Relaxed surfaces of Mg16Sb8N23F (P1)

Miller indices refer to the conventional cell with roughly a = 8.0 Å, b = 10.3 Å, c = 8.0 Å, alpha = 90.0°, beta = 95.6°, gamma = 90.2°. A slab's termination, or an adsorbate's site, needn't be the most stable one. Unless it was free, the lattice is the bulk crystal's, which may come from another functional.

A (101) slab (2 F, 32 Mg, 46 N and 16 Sb atoms), relaxed in r2SCAN with the first 48 atoms held:
96
Lattice="10.3087 0 0 0.1395 11.8191 0 0 0 23.3314" pbc="T T F"
N 5.119 0.887 10.102
N 10.348 3.829 10.142
N 5.169 6.792 10.109
N 3.537 9.913 10.137
N 1.616 0.977 10.168
N 8.615 1.004 10.191
N 3.543 3.947 10.183
N 6.821 3.955 10.179
N 8.675 6.885 10.21
N 1.672 6.955 10.184
N 10.304 9.721 10.188
N 6.847 9.86 10.211
Mg 1.824 4.964 10.607
Sb 5.187 4.849 10.748
Sb 5.206 10.769 10.732
Sb 10.267 1.87 10.769
Mg 3.369 1.96 10.76
Mg 6.882 1.968 10.783
Mg 8.561 4.9 10.822
Sb 10.311 7.8 10.759
Mg 3.426 7.911 10.762
Mg 6.944 7.869 10.785
Mg 1.778 10.81 10.815
Mg 8.601 10.826 10.785
F 2.426 5.316 12.51
N 10.202 1.965 12.795
N 5.218 4.986 12.785
N 3.58 7.884 12.85
N 10.351 7.893 12.812
N 5.195 10.904 12.772
N 3.419 1.917 12.855
N 6.731 1.879 12.871
N 8.619 4.796 12.903
N 6.847 7.798 12.866
N 1.696 10.748 12.917
N 8.692 10.733 12.881
Mg 1.652 0.953 13.447
Sb 5.072 1.015 13.418
Mg 3.487 3.903 13.417
Sb 10.333 3.969 13.447
Sb 5.192 6.931 13.411
Mg 6.948 9.783 13.447
Sb 10.338 9.849 13.435
Mg 8.474 0.906 13.465
Mg 6.906 3.861 13.477
Mg 8.566 6.791 13.459
Mg 1.842 6.969 13.45
Mg 3.475 9.827 13.454
N 10.349 7.867 7.561
N 8.674 10.807 7.634
N 5.196 10.857 7.622
N 3.438 1.883 7.707
N 10.287 1.947 7.677
N 8.665 4.821 7.736
N 5.167 4.946 7.669
N 3.506 7.832 7.735
N 6.78 1.902 7.754
N 6.868 7.815 7.789
F 1.764 10.783 7.762
N 1.686 4.851 7.856
Sb 5.109 0.942 8.034
Mg 8.549 0.962 8.032
Mg 3.461 3.889 8.005
Mg 6.88 3.905 8.013
Mg 8.627 6.812 8.04
Mg 1.742 6.87 8.03
Sb 5.175 6.864 8.048
Mg 3.538 9.814 8.047
Mg 6.895 9.836 8.017
Mg 1.691 0.979 8.077
Sb 10.325 3.864 8.063
Sb 10.076 9.649 8.115
N 5.055 0.89 15.455
N 3.456 3.999 15.493
N 5.164 6.793 15.452
N 1.638 6.891 15.517
N 10.341 9.728 15.472
N 1.535 1.018 15.564
N 8.592 0.992 15.574
N 10.224 3.799 15.554
N 6.707 3.963 15.577
N 8.7 6.911 15.564
N 3.577 9.88 15.568
N 6.795 9.878 15.555
Mg 3.299 1.991 15.72
Mg 6.935 7.878 15.748
Mg 1.805 10.827 15.727
Mg 6.825 1.961 15.771
Mg 8.484 4.913 15.776
Mg 3.412 7.88 15.763
Mg 8.572 10.807 15.766
Mg 1.685 4.899 15.853
Sb 10.212 1.882 16.397
Sb 5.086 4.879 16.382
Sb 10.326 7.799 16.393
Sb 5.189 10.785 16.407

A (10-1) slab (2 F, 32 Mg, 46 N and 16 Sb atoms), relaxed in r2SCAN with the first 48 atoms held:
96
Lattice="10.3087 0 0 0.1032 10.6999 0 0 0 24.331" pbc="T T F"
N 5.151 0.676 10.14
N 5.222 6.032 10.145
N 8.657 0.575 10.233
Mg 1.756 2.687 10.226
Mg 8.577 2.669 10.178
N 1.719 5.967 10.235
Mg 8.651 8.025 10.154
N 1.653 0.6 10.303
Sb 5.176 2.716 10.287
N 8.719 5.943 10.262
Mg 1.927 8.035 10.331
Sb 5.277 8.074 10.294
N 6.834 3.268 11.149
Sb 0.061 5.369 11.131
Mg 6.926 0.004 11.219
Sb 10.293 0.03 11.151
N 3.523 3.283 11.187
N 10.305 3.344 11.234
Mg 3.472 5.379 11.22
Mg 6.986 5.356 11.228
N 3.665 8.639 11.244
N 6.932 8.622 11.158
Mg 3.408 0.027 11.261
N 0.127 8.677 11.253
N 10.286 0.609 13.07
Mg 7.009 2.67 13.133
N 0.143 6.005 13.087
Mg 7.034 8.05 13.145
N 6.829 0.587 13.208
Sb 0.128 2.701 13.241
Mg 3.59 2.73 13.175
N 3.646 5.964 13.205
N 6.924 5.969 13.212
Mg 3.56 8.043 13.189
Sb 0.114 8.062 13.212
N 3.519 0.661 13.261
Sb 5.187 0.069 14.12
N 8.722 3.248 14.065
Sb 5.29 5.403 14.109
N 1.781 8.584 14.109
N 8.777 8.621 14.093
Mg 8.583 0.017 14.177
Mg 8.664 5.33 14.161
Mg 1.927 5.545 14.223
Mg 1.863 10.687 14.161
N 5.321 3.367 14.255
N 5.28 8.73 14.263
F 2.529 3.644 14.584
Sb 10.137 7.905 6.823
N 3.494 0.537 7.343
N 6.848 5.916 7.35
N 10.349 6.072 7.307
N 0.032 0.641 7.368
N 6.839 0.722 7.358
Mg 3.415 2.546 7.443
N 3.495 6.125 7.408
Mg 3.556 8.094 7.435
Sb 10.332 2.538 7.531
Mg 6.922 2.711 7.453
Mg 6.983 7.904 7.477
N 8.746 8.585 8.11
Sb 5.203 0.105 8.152
N 1.704 3.299 8.187
N 8.689 3.34 8.184
Mg 1.743 5.403 8.167
Mg 8.649 5.42 8.228
Sb 5.155 5.461 8.155
Mg 8.657 10.653 8.161
Mg 1.771 0.099 8.285
N 5.121 3.389 8.321
N 5.283 8.749 8.338
F 2.087 8.799 8.498
N 5.241 0.734 16.085
Mg 8.664 2.714 16.109
N 5.279 6.073 16.077
N 1.737 0.687 16.161
N 8.711 0.651 16.187
N 8.793 6.009 16.174
Mg 1.911 8.076 16.199
Sb 5.299 8.139 16.246
Mg 8.705 8.074 16.151
Sb 5.31 2.797 16.27
N 1.813 6.012 16.253
Mg 1.983 2.718 16.362
Sb 0.13 5.23 16.846
Sb 0.173 10.605 16.847
Mg 7.044 5.331 16.933
Mg 7.08 10.646 16.944
Mg 3.588 10.683 16.934
N 0.148 3.334 16.982
N 6.985 3.349 17.044
Mg 3.565 5.29 16.984
N 3.637 8.703 17.047
N 6.979 8.661 17.037
N 0.156 8.719 17.058
N 3.7 3.306 17.219

A (-131) slab (4 F, 64 Mg, 92 N and 32 Sb atoms), relaxed in r2SCAN with the first 96 atoms held:
192
Lattice="10.7004 0 0 5.3303 20.4035 0 0 0 24.5393" pbc="T T F"
N 7.321 17.009 10.146
N 7.368 0.107 10.244
N 7.257 3.349 10.217
Sb 10.571 3.432 10.193
Sb 5.231 3.462 10.205
Mg 5.274 6.796 10.241
N 7.377 6.811 10.161
Mg 5.217 10.131 10.237
Mg 10.565 10.172 10.228
Sb 10.535 13.628 10.212
N 12.666 17.024 10.19
Mg 10.617 20.389 10.224
Mg 15.931 20.359 10.206
N 1.995 0.085 10.261
N 1.924 3.372 10.296
N 12.661 10.237 10.272
N 12.574 13.508 10.291
Sb 5.2 13.663 10.251
Mg 5.231 17.005 10.299
Mg 10.583 17.009 10.287
Mg 10.414 6.798 10.37
N 7.304 10.232 10.38
N 7.236 13.561 10.367
N 9.992 1.758 11.132
F 12.31 6.791 11.088
N 4.594 1.8 11.239
N 9.985 4.992 11.219
N 4.618 5.058 11.197
N 4.552 11.965 11.191
N 9.896 11.97 11.211
N 4.619 15.248 11.222
N 10.001 15.23 11.183
Mg 7.903 18.718 11.184
Mg 13.246 18.75 11.192
Sb 2.538 1.667 11.259
Sb 7.899 1.674 11.33
Mg 7.897 5.1 11.252
N 4.583 8.445 11.318
Mg 2.513 8.546 11.32
Mg 7.9 8.493 11.257
Sb 13.211 11.84 11.268
Sb 7.853 11.858 11.314
Mg 7.917 15.374 11.284
Mg 13.237 15.35 11.267
N 9.996 18.72 11.299
N 15.327 18.7 11.321
Mg 2.548 5.067 11.408
N 9.978 8.532 11.356
N 2 1.71 13.147
N 12.644 11.909 13.131
Mg 10.597 1.695 13.227
Mg 10.541 5.03 13.223
Mg 5.188 5.072 13.213
Sb 5.158 8.528 13.198
Sb 10.523 8.562 13.237
N 7.289 11.924 13.176
Mg 5.241 15.288 13.209
Mg 10.554 15.259 13.191
N 7.322 15.41 13.23
N 12.649 15.388 13.246
N 7.211 18.652 13.203
Sb 10.525 18.735 13.179
Sb 5.185 18.765 13.191
N 7.284 5.137 13.258
N 7.197 8.407 13.277
Mg 5.206 11.908 13.273
Mg 10.555 11.905 13.284
N 12.578 18.675 13.281
Mg 5.037 1.697 13.356
N 1.927 5.132 13.365
N 12.56 8.46 13.353
F 6.933 1.691 14.074
N 9.945 17.062 14.118
Mg 2.52 -0.001 14.238
Mg 2.524 3.392 14.242
N 4.519 6.87 14.196
N 9.876 6.864 14.177
N 4.625 10.13 14.169
N 9.942 10.148 14.208
Mg 7.869 13.65 14.177
Mg 13.226 13.618 14.17
Sb 13.192 16.97 14.244
N 4.548 17.103 14.225
N 9.938 20.295 14.205
N 15.272 20.361 14.183
N 9.906 3.345 14.304
N 4.602 3.431 14.342
Mg 7.836 3.445 14.305
Sb 7.835 6.739 14.253
Sb 2.476 6.758 14.3
Mg 7.86 10.25 14.252
Mg 13.24 10.274 14.27
N 4.619 13.62 14.284
N 9.951 13.6 14.307
Sb 7.853 16.977 14.316
Mg 13.202 20.37 14.394
Sb 5.325 8.637 6.968
Sb 10.484 8.564 7.086
Sb 5.177 18.747 7.125
Sb 10.575 18.741 7.15
N 2.351 1.689 7.321
N 1.736 5.103 7.337
N 7.569 5.161 7.308
N 12.6 15.4 7.346
Mg 4.736 1.654 7.403
N 6.876 1.725 7.353
Mg 5.58 5.022 7.425
N 13 11.878 7.409
N 7.301 15.296 7.353
Mg 11.024 1.65 7.524
Mg 10.385 5.131 7.473
N 7.275 8.51 7.48
Mg 4.389 11.856 7.489
Mg 5.311 15.323 7.494
Mg 10.62 15.281 7.471
N 7.155 18.608 7.466
N 12.553 18.692 7.535
N 12.493 8.39 7.636
Mg 10.983 11.828 7.585
F 7.321 11.894 7.582
Sb 2.678 6.702 7.718
N 4.642 6.802 8.041
Mg 7.935 3.318 8.128
Mg 7.91 0.124 8.18
Mg 2.579 3.463 8.194
N 4.702 10.023 8.244
N 10.03 10.147 8.217
Mg 13.233 13.717 8.223
N 4.538 17.098 8.237
N 9.895 17.059 8.211
N 15.363 20.38 8.163
N 10.047 3.305 8.3
Sb 7.917 6.822 8.279
N 9.938 6.951 8.32
Mg 13.304 10.09 8.334
N 10.001 13.518 8.315
Mg 7.898 13.595 8.252
Sb 7.86 16.921 8.253
Sb 13.2 16.972 8.294
N 9.958 20.214 8.313
Mg 7.922 20.328 8.258
N 4.625 3.514 8.358
Mg 7.937 10.232 8.373
N 4.638 13.653 8.376
Mg 5.421 0.166 16.085
N 7.231 6.757 16.12
Mg 10.63 16.833 16.113
Mg 10.184 -0.001 16.225
Sb 10.438 3.412 16.213
Sb 5.138 3.473 16.247
N 1.89 6.812 16.168
Mg 5.189 10.204 16.211
N 7.246 10.358 16.225
N 12.497 13.544 16.235
Sb 5.153 13.647 16.181
Sb 10.463 13.648 16.197
Mg 4.94 16.957 16.225
N 12.669 17.057 16.17
N 1.798 3.249 16.275
Mg 5.159 6.752 16.341
Mg 10.513 6.806 16.318
Mg 10.524 10.202 16.25
N 12.599 10.33 16.253
N 7.187 13.597 16.293
N 7.42 0.01 16.431
N 7.171 3.317 16.388
N 4.416 1.693 16.95
Mg 2.507 5.089 17.022
Mg 2.583 8.569 16.974
Mg 7.788 8.555 16.966
N 4.445 11.97 16.952
N 9.804 11.984 17.024
Mg 13.274 15.254 17.003
N 9.827 1.757 17.097
N 9.954 5.034 17.136
Mg 7.961 5.119 17.051
N 4.57 8.507 17.091
N 9.782 8.516 17.081
N 4.56 15.25 17.108
N 9.896 15.305 17.1
Mg 13.509 18.684 17.12
N 9.538 18.795 17.064
N 4.488 5.016 17.193
N 15.531 18.678 17.234
Sb 2.45 1.586 17.278
Mg 7.926 15.22 17.339
N 8.436 18.994 17.267
Sb 7.813 11.87 17.384
Sb 13.169 11.879 17.366
Sb 7.847 1.686 17.586
Mg 6.491 18.36 18.136
F 7.29 16.693 18.39
